Relaxed surfaces of CaZnHf2O6 (R-3)

Miller indices refer to the conventional cell with roughly a = 5.4 Å, c = 29.4 Å. A slab's termination, or an adsorbate's site, needn't be the most stable one. Unless it was free, the lattice is the bulk crystal's, which may come from another functional.

A (0001) slab (4 Ca, 8 Hf, 24 O and 4 Zn atoms), relaxed in r2SCAN:
40
Lattice="5.4463 0 0 -2.7231 4.7166 0 0 0 33.5927" pbc="T T F"
Zn 0 0 8.019
O 0.888 1.646 8.272
O -1.742 3.125 8.272
O 0.854 4.663 8.272
Hf 2.723 1.572 9.157
Hf 0 3.144 9.511
O 2.087 0.078 10.535
O 4.335 1.768 10.535
O 1.748 2.87 10.535
Ca 0 0 11.499
Ca 2.723 1.572 12.367
O 0.636 1.464 13.306
O -1.774 3.434 13.306
O 1.137 4.536 13.306
Hf 0 3.144 14.223
Hf 0 0 14.74
O -0.819 1.683 15.597
O 1.675 3.166 15.597
O -0.856 4.584 15.597
Zn 2.723 1.572 16.356
Zn 0 3.144 17.237
O 3.579 0.133 17.995
O 1.048 1.551 17.995
O 3.542 3.033 17.995
Hf 0 0 18.853
Hf 2.723 1.572 19.37
O 1.586 0.181 20.286
O 4.497 1.283 20.286
O 2.087 3.253 20.286
Ca 0 3.144 21.225
Ca 0 0 22.093
O 0.975 1.846 23.057
O -1.612 2.949 23.057
O 0.637 4.638 23.057
Hf 2.723 1.572 24.081
Hf 0 3.144 24.436
O 1.869 0.054 25.32
O 4.465 1.592 25.32
O 1.835 3.071 25.32
Zn 0 0 25.573
